Relaxed structures: P63/mmc PtSb(10-10) on P63/mmc Ti3AlC2(0001)

3 cells of PtSb(10-10) on 8 of Ti3AlC2(0001), with [0001] along [1-100]; the film is strained by −1.7% and −3.8% in the plane and +3.0% along its normal. The learned potential PET-MAD placed the film on the substrate, for up to three pairs of terminations. DFT then relaxed up to 6 Å on each side of the interface, with the rest of the substrate held and the rest of the film rigid, and the same atoms of each slab alone.

The interface (16 Al, 32 C, 24 Pt, 24 Sb and 48 Ti atoms), relaxed in r2SCAN+rVV10:
144
Lattice="0 5.3121 0 -12.2678 0 0 0 0 46.08" pbc="T T F"
Al -10.731 2.655 7.105
Al -7.664 2.655 7.105
Al -4.597 2.655 7.105
Al -1.53 2.655 7.105
Al -12.264 5.311 7.105
Al -9.197 5.311 7.105
Al -6.13 5.311 7.105
Al -3.063 5.311 7.105
Ti -9.202 1.77 9.344
Ti -6.135 1.77 9.344
Ti -3.068 1.77 9.344
Ti -0.001 1.77 9.344
Ti -10.736 4.426 9.344
Ti -7.669 4.426 9.344
Ti -4.602 4.426 9.344
Ti -1.535 4.426 9.344
C -10.735 0.884 10.432
C -7.668 0.884 10.432
C -4.601 0.884 10.432
C -1.534 0.884 10.432
C -9.202 3.54 10.432
C -6.135 3.54 10.432
C -3.068 3.54 10.432
C -0.001 3.54 10.432
Ti -9.203 0 11.713
Ti -6.136 0 11.713
Ti -3.069 0 11.713
Ti -0.002 0 11.713
Ti -10.736 2.656 11.713
Ti -7.669 2.656 11.713
Ti -4.602 2.656 11.713
Ti -1.535 2.656 11.713
C -9.201 1.771 13.002
C -6.134 1.771 13.002
C -3.067 1.771 13.002
C 0 1.771 13.002
C -10.734 4.427 13.002
C -7.667 4.427 13.002
C -4.6 4.427 13.002
C -1.534 4.427 13.002
Ti -10.734 0.885 14.08
Ti -7.667 0.885 14.08
Ti -4.6 0.885 14.08
Ti -1.534 0.885 14.08
Ti -9.201 3.541 14.08
Ti -6.134 3.541 14.08
Ti -3.067 3.541 14.08
Ti 0 3.541 14.08
Al -9.201 0 16.36
Al -6.134 0 16.36
Al -3.067 0 16.36
Al 0 0 16.36
Al -10.734 2.656 16.36
Al -7.667 2.656 16.36
Al -4.6 2.656 16.36
Al -1.534 2.656 16.36
Ti -10.734 0.885 18.641
Ti -7.667 0.885 18.641
Ti -4.6 0.885 18.641
Ti -1.534 0.885 18.641
Ti -9.201 3.541 18.641
Ti -6.134 3.541 18.641
Ti -3.067 3.541 18.641
Ti 0 3.541 18.641
C -9.201 1.773 19.716
C -6.135 1.77 19.711
C -3.067 1.771 19.714
C -0.002 1.772 19.718
C -10.736 4.429 19.715
C -7.665 4.429 19.714
C -4.6 4.43 19.716
C -1.537 4.43 19.718
Ti -9.204 0.002 20.984
Ti -3.073 0 21.011
Ti 0 0.003 20.989
Ti -10.737 2.651 21.002
Ti -7.664 2.657 21.004
Ti -4.602 2.66 21.005
Ti -1.537 2.657 21.007
Ti -6.13 5.31 21.006
C -10.74 0.907 22.3
C -7.667 0.889 22.304
C -4.61 0.866 22.288
C -1.53 0.897 22.318
C -9.203 3.518 22.282
C -6.116 3.542 22.291
C -3.092 3.548 22.309
C 0.001 3.519 22.287
Ti -10.731 4.448 23.319
Ti -7.717 4.441 23.32
Ti -1.481 4.437 23.326
Ti -9.196 1.721 23.393
Ti -0.007 1.734 23.422
Ti -6.109 1.789 23.363
Ti -3.1 1.793 23.355
Ti -4.62 4.428 23.436
Pt -4.599 1.685 25.445
Pt -12.256 5.074 25.41
Pt -9.17 5.172 25.424
Sb -10.617 2.902 25.632
Sb -2.348 3.359 25.693
Sb -6.629 3.621 25.689
Pt -8.437 2.042 26.93
Pt -4.419 4.713 26.859
Pt -0.456 1.958 26.953
Sb -10.559 0.575 27.888
Sb -2.31 0.461 28.099
Sb -6.336 0.862 28.051
Sb -4.594 3.179 29.056
Sb -8.626 3.305 29.232
Sb -0.48 3.321 29.195
Pt -2.568 1.954 30.328
Pt -10.707 4.68 30.305
Pt -6.521 4.668 30.253
Pt -10.66 2.016 30.579
Pt -6.648 2.016 30.636
Pt -2.493 4.597 30.601
Sb -8.651 0.648 31.74
Sb -4.561 0.648 31.74
Sb -0.472 0.648 31.74
Sb -10.695 3.304 32.913
Sb -6.606 3.304 32.913
Sb -2.517 3.304 32.913
Pt -8.65 1.977 34.169
Pt -4.561 1.977 34.169
Pt -0.471 1.977 34.169
Pt -8.652 4.63 34.171
Pt -4.563 4.63 34.171
Pt -0.474 4.63 34.171
Sb -10.696 0.645 35.407
Sb -6.606 0.645 35.407
Sb -2.517 0.645 35.407
Sb -8.653 3.299 36.629
Sb -4.563 3.299 36.629
Sb -0.474 3.299 36.629
Pt -10.697 1.969 37.777
Pt -6.608 1.969 37.777
Pt -2.518 1.969 37.777
Pt -10.702 4.629 37.775
Pt -6.612 4.629 37.775
Pt -2.523 4.629 37.775
Sb -8.651 0.643 39.042
Sb -4.561 0.643 39.042
Sb -0.472 0.643 39.042

The strained slab of P63/mmc PtSb(10-10) alone (24 Pt and 24 Sb atoms), relaxed in r2SCAN+rVV10:
48
Lattice="0 5.3121 0 -12.2678 0 0 0 0 26.88" pbc="T T F"
Sb -10.713 3.255 6.742
Sb -6.624 3.255 6.742
Sb -2.535 3.255 6.742
Pt -8.669 1.929 7.995
Pt -4.58 1.929 7.995
Pt -0.491 1.929 7.995
Pt -8.668 4.582 7.994
Pt -4.579 4.582 7.994
Pt -0.49 4.582 7.994
Sb -10.714 0.599 9.11
Sb -6.624 0.599 9.11
Sb -2.535 0.599 9.11
Sb -8.668 3.256 10.361
Sb -4.578 3.256 10.361
Sb -0.489 3.256 10.361
Pt -10.712 1.927 11.595
Pt -6.623 1.927 11.595
Pt -2.534 1.927 11.595
Pt -10.712 4.586 11.599
Pt -6.623 4.586 11.599
Pt -2.534 4.586 11.599
Sb -8.668 0.601 12.853
Sb -4.578 0.601 12.853
Sb -0.489 0.601 12.853
Sb -10.712 3.257 14.026
Sb -6.623 3.257 14.026
Sb -2.534 3.257 14.026
Pt -8.667 1.93 15.282
Pt -4.578 1.93 15.282
Pt -0.488 1.93 15.282
Pt -8.669 4.583 15.284
Pt -4.58 4.583 15.284
Pt -0.491 4.583 15.284
Sb -10.713 0.599 16.52
Sb -6.623 0.599 16.52
Sb -2.534 0.599 16.52
Sb -8.67 3.252 17.742
Sb -4.58 3.252 17.742
Sb -0.491 3.252 17.742
Pt -10.714 1.922 18.89
Pt -6.625 1.922 18.89
Pt -2.535 1.922 18.89
Pt -10.719 4.583 18.887
Pt -6.629 4.583 18.887
Pt -2.54 4.583 18.887
Sb -8.668 0.596 20.155
Sb -4.578 0.596 20.155
Sb -0.489 0.596 20.155

The interface (16 Al, 32 C, 24 Pt, 24 Sb and 48 Ti atoms), relaxed in r2SCAN+rVV10:
144
Lattice="0 5.3121 0 -12.2678 0 0 0 0 44.8" pbc="T T F"
Ti -10.736 0.886 6.532
Ti -7.669 0.886 6.532
Ti -4.602 0.886 6.532
Ti -1.535 0.886 6.532
Ti -9.202 3.542 6.532
Ti -6.135 3.542 6.532
Ti -3.068 3.542 6.532
Ti -0.001 3.542 6.532
C -9.201 1.771 7.571
C -6.134 1.771 7.571
C -3.067 1.771 7.571
C 0 1.771 7.571
C -10.734 4.427 7.571
C -7.668 4.427 7.571
C -4.601 4.427 7.571
C -1.534 4.427 7.571
Ti -9.203 0.001 8.889
Ti -6.136 0.001 8.889
Ti -3.069 0.001 8.889
Ti -0.002 0.001 8.889
Ti -10.736 2.657 8.889
Ti -7.669 2.657 8.889
Ti -4.602 2.657 8.889
Ti -1.535 2.657 8.889
C -10.733 0.886 10.167
C -7.666 0.886 10.167
C -4.599 0.886 10.167
C -1.532 0.886 10.167
C -9.2 3.542 10.167
C -6.133 3.542 10.167
C -3.066 3.542 10.167
C 0.001 3.542 10.167
Ti -9.201 1.771 11.24
Ti -6.134 1.771 11.24
Ti -3.067 1.771 11.24
Ti 0 1.771 11.24
Ti -10.734 4.427 11.24
Ti -7.667 4.427 11.24
Ti -4.6 4.427 11.24
Ti -1.534 4.427 11.24
Al -9.201 0 13.52
Al -6.134 0 13.52
Al -3.067 0 13.52
Al 0 0 13.52
Al -10.734 2.656 13.52
Al -7.667 2.656 13.52
Al -4.6 2.656 13.52
Al -1.534 2.656 13.52
Ti -9.201 1.771 15.8
Ti -6.134 1.771 15.8
Ti -3.067 1.771 15.8
Ti 0 1.771 15.8
Ti -10.734 4.427 15.8
Ti -7.667 4.427 15.8
Ti -4.6 4.427 15.8
Ti -1.534 4.427 15.8
C -10.734 0.885 16.879
C -7.667 0.885 16.879
C -4.6 0.885 16.879
C -1.534 0.885 16.879
C -9.201 3.541 16.879
C -6.134 3.541 16.879
C -3.067 3.541 16.879
C 0 3.541 16.879
Ti -9.202 0.004 18.17
Ti -6.13 0.002 18.163
Ti -3.067 0.001 18.168
Ti -0.003 0.003 18.164
Ti -10.733 2.65 18.163
Ti -7.669 2.651 18.163
Ti -4.597 2.655 18.163
Ti -1.537 2.655 18.163
C -4.592 4.429 19.447
C -1.542 4.429 19.447
C -9.202 1.759 19.457
C -6.131 1.761 19.457
C -3.067 1.78 19.466
C -0.003 1.761 19.458
C -10.736 4.436 19.452
C -7.666 4.435 19.451
Ti -4.59 0.879 20.539
Ti -1.544 0.88 20.539
Ti -9.201 3.542 20.512
Ti -6.126 3.537 20.498
Ti -0.008 3.538 20.499
Ti -10.74 0.881 20.558
Ti -7.662 0.88 20.555
Ti -3.067 3.556 20.551
Al -4.591 2.583 22.713
Al -1.544 2.584 22.714
Al -10.683 2.818 22.722
Al -7.718 2.816 22.721
Al -5.937 5.229 22.705
Al -0.2 5.228 22.706
Al -9.198 5.293 22.757
Al -3.067 0.045 22.976
Pt -10.928 0.966 24.184
Pt -7.472 0.966 24.186
Sb -5.2 3.846 25.028
Sb -0.932 3.849 25.03
Sb -9.201 4.06 25.318
Pt -3.069 0.006 25.614
Pt -11.208 2.588 26.305
Pt -7.192 2.59 26.306
Pt -3.064 2.599 26.278
Sb -9.199 1.121 27.193
Sb -5.125 1.187 27.227
Sb -1.006 1.185 27.226
Sb -3.065 3.88 28.541
Sb -11.245 3.815 28.608
Sb -7.154 3.817 28.608
Pt -9.2 5.259 29.619
Pt -5.124 5.268 29.63
Pt -1.006 5.268 29.629
Pt -9.199 2.59 29.947
Pt -5.075 2.601 29.877
Pt -1.055 2.601 29.878
Sb -11.244 1.236 31.047
Sb -7.155 1.236 31.047
Sb -3.065 1.236 31.047
Sb -9.2 3.892 32.22
Sb -5.11 3.892 32.22
Sb -1.021 3.892 32.22
Pt -11.243 2.565 33.476
Pt -7.154 2.565 33.476
Pt -3.065 2.565 33.476
Pt -11.245 5.218 33.479
Pt -7.156 5.218 33.479
Pt -3.067 5.218 33.479
Sb -9.2 1.234 34.715
Sb -5.11 1.234 34.715
Sb -1.021 1.234 34.715
Sb -11.246 3.887 35.937
Sb -7.157 3.887 35.937
Sb -3.067 3.887 35.937
Pt -9.201 2.557 37.084
Pt -5.112 2.557 37.084
Pt -1.022 2.557 37.084
Pt -9.206 5.218 37.082
Pt -5.117 5.218 37.082
Pt -1.027 5.218 37.082
Sb -11.244 1.231 38.35
Sb -7.155 1.231 38.35
Sb -3.066 1.231 38.35
